Relaxed structures: Pm-3m NiAl(110) on Pnma LaAsTe(001)

6 cells of NiAl(110) on 2 of LaAsTe(001), with [1-10] along [100]; the film is strained by −2.3% and −2.4% in the plane and +1.4% along its normal. The learned potential PET-MAD placed the film on the substrate, for up to three pairs of terminations. DFT then relaxed up to 6 Å on each side of the interface, with the rest of the substrate held and the rest of the film rigid, and the same atoms of each slab alone.

The interface (36 Al, 20 As, 20 La, 36 Ni and 20 Te atoms), relaxed in r2SCAN+rVV10:
132
Lattice="0 7.8981 0 -8.3667 0 0 0 0 50.4" pbc="T T F"
Te -7.319 3.256 6.775
Te -3.135 3.256 6.775
La -5.221 5.448 7.362
La -1.038 5.448 7.362
As -5.231 0.599 7.997
As -1.048 0.599 7.997
As -7.319 7.234 8.909
As -3.136 7.234 8.909
La -7.321 2.127 10.059
La -3.137 2.127 10.059
Te -5.228 4.531 10.305
Te -1.045 4.531 10.305
La -7.321 6.134 12.122
La -3.138 6.134 12.122
Te -5.229 0.729 12.176
Te -1.046 0.729 12.176
As -7.321 3.251 13.337
As -3.138 3.251 13.337
As -5.229 4.647 14.136
As -1.046 4.647 14.136
Te -7.321 7.169 15.298
Te -3.138 7.169 15.298
La -5.229 1.764 15.352
La -1.046 1.764 15.352
La -5.229 5.713 17.302
La -1.046 5.713 17.302
Te -7.321 3.22 17.356
Te -3.138 3.22 17.356
As -5.229 0.698 18.517
As -1.046 0.698 18.517
As -7.321 7.2 19.317
As -3.138 7.2 19.317
La -7.321 2.185 20.532
La -3.138 2.185 20.532
Te -5.229 4.678 20.478
Te -1.046 4.678 20.478
Te -5.229 0.729 22.536
Te -1.046 0.729 22.536
La -7.321 6.134 22.482
La -3.138 6.134 22.482
As -7.321 3.251 23.698
As -3.138 3.251 23.698
As -5.229 4.647 24.497
As -1.046 4.647 24.497
La -5.229 1.764 25.712
La -1.046 1.764 25.712
Te -7.321 7.169 25.658
Te -3.138 7.169 25.658
Te -7.328 3.294 27.658
Te -3.129 3.294 27.658
La -5.229 5.712 27.656
La -1.045 5.713 27.65
As -5.228 0.611 28.823
As -1.044 0.541 28.859
As -7.246 7.169 29.697
As -3.209 7.168 29.697
La -7.372 2.069 30.666
La -3.083 2.068 30.666
Te -5.226 4.557 31.021
Te -1.042 4.949 31.142
Al -6.62 7.482 33.163
Al -3.821 7.481 33.162
Al -1.037 7.539 33.242
Ni -5.22 1.529 33.401
Ni -7.983 1.554 33.435
Ni -2.459 1.554 33.434
Al -1.037 3.439 33.366
Al -6.599 3.533 33.423
Al -3.842 3.534 33.424
Ni -8.068 5.512 33.426
Ni -5.221 5.534 33.396
Ni -2.373 5.512 33.426
Ni -5.221 7.444 35.313
Ni -8.01 7.469 35.328
Ni -2.431 7.468 35.328
Al -6.597 1.531 35.41
Al -3.844 1.531 35.41
Al -1.037 1.531 35.426
Ni -8.027 3.522 35.424
Ni -5.221 3.53 35.427
Ni -2.413 3.523 35.424
Al -6.621 5.504 35.385
Al -3.821 5.504 35.385
Al -1.037 5.504 35.421
Ni -8.009 1.552 37.442
Ni -2.432 1.552 37.442
Ni -8.008 5.511 37.438
Ni -5.22 5.507 37.432
Ni -2.433 5.511 37.438
Al -6.611 7.476 37.416
Al -3.83 7.476 37.416
Al -1.037 7.476 37.426
Ni -5.22 1.557 37.455
Al -6.615 3.53 37.452
Al -3.825 3.53 37.452
Al -1.037 3.531 37.464
Al -6.615 1.548 39.488
Al -3.826 1.548 39.488
Al -1.037 1.548 39.488
Ni -8.009 3.522 39.497
Ni -5.22 3.522 39.497
Ni -2.431 3.522 39.497
Al -6.615 5.497 39.488
Al -3.826 5.497 39.488
Al -1.037 5.497 39.488
Ni -8.009 7.471 39.497
Ni -5.22 7.471 39.497
Ni -2.431 7.471 39.497
Ni -8.01 1.547 41.495
Ni -5.221 1.547 41.495
Ni -2.432 1.547 41.495
Al -6.616 3.522 41.542
Al -3.827 3.522 41.542
Al -1.038 3.522 41.542
Ni -8.01 5.496 41.495
Ni -5.221 5.496 41.495
Ni -2.432 5.496 41.495
Al -6.616 7.471 41.542
Al -3.827 7.471 41.542
Al -1.038 7.471 41.542
Ni -8.009 3.524 43.491
Ni -5.22 3.524 43.491
Ni -2.431 3.524 43.491
Ni -8.009 7.473 43.491
Ni -5.22 7.473 43.491
Ni -2.431 7.473 43.491
Al -6.615 1.551 43.66
Al -3.826 1.551 43.66
Al -1.037 1.551 43.66
Al -6.615 5.5 43.66
Al -3.826 5.5 43.66
Al -1.037 5.5 43.66

The strained slab of Pm-3m NiAl(110) alone (36 Al and 36 Ni atoms), relaxed in r2SCAN+rVV10:
72
Lattice="0 7.8981 0 -8.3667 0 0 0 0 24" pbc="T T F"
Al -6.613 3.522 6.759
Al -3.824 3.522 6.759
Al -1.035 3.522 6.759
Al -6.613 7.472 6.759
Al -3.824 7.472 6.759
Al -1.035 7.472 6.759
Ni -8.007 1.548 6.994
Ni -5.219 1.548 6.994
Ni -2.43 1.548 6.994
Ni -8.007 5.497 6.994
Ni -5.219 5.497 6.994
Ni -2.43 5.497 6.994
Al -6.613 1.548 8.926
Al -3.824 1.548 8.926
Al -1.035 1.548 8.926
Ni -8.007 3.522 8.931
Ni -5.218 3.522 8.931
Ni -2.429 3.522 8.931
Al -6.613 5.497 8.926
Al -3.824 5.497 8.926
Al -1.035 5.497 8.926
Ni -8.007 7.471 8.931
Ni -5.218 7.471 8.931
Ni -2.429 7.471 8.931
Ni -8.007 1.548 10.953
Ni -5.218 1.548 10.953
Ni -2.429 1.548 10.953
Al -6.613 3.522 10.973
Al -3.824 3.522 10.973
Al -1.035 3.522 10.973
Ni -8.007 5.497 10.953
Ni -5.218 5.497 10.953
Ni -2.429 5.497 10.953
Al -6.613 7.471 10.973
Al -3.824 7.471 10.973
Al -1.035 7.471 10.973
Al -6.613 1.548 13.015
Al -3.824 1.548 13.015
Al -1.035 1.548 13.015
Ni -8.007 3.522 13.024
Ni -5.218 3.522 13.024
Ni -2.429 3.522 13.024
Al -6.613 5.497 13.015
Al -3.824 5.497 13.015
Al -1.035 5.497 13.015
Ni -8.007 7.471 13.024
Ni -5.218 7.471 13.024
Ni -2.429 7.471 13.024
Ni -8.008 1.547 15.022
Ni -5.219 1.547 15.022
Ni -2.43 1.547 15.022
Ni -8.008 5.496 15.022
Ni -5.219 5.496 15.022
Ni -2.43 5.496 15.022
Al -6.614 3.522 15.069
Al -3.825 3.522 15.069
Al -1.036 3.522 15.069
Al -6.614 7.471 15.069
Al -3.825 7.471 15.069
Al -1.036 7.471 15.069
Ni -8.007 3.524 17.018
Ni -5.218 3.524 17.018
Ni -2.429 3.524 17.018
Ni -8.007 7.474 17.018
Ni -5.218 7.474 17.018
Ni -2.429 7.474 17.018
Al -6.613 1.551 17.187
Al -3.824 1.551 17.187
Al -1.035 1.551 17.187
Al -6.613 5.5 17.187
Al -3.824 5.5 17.187
Al -1.035 5.5 17.187
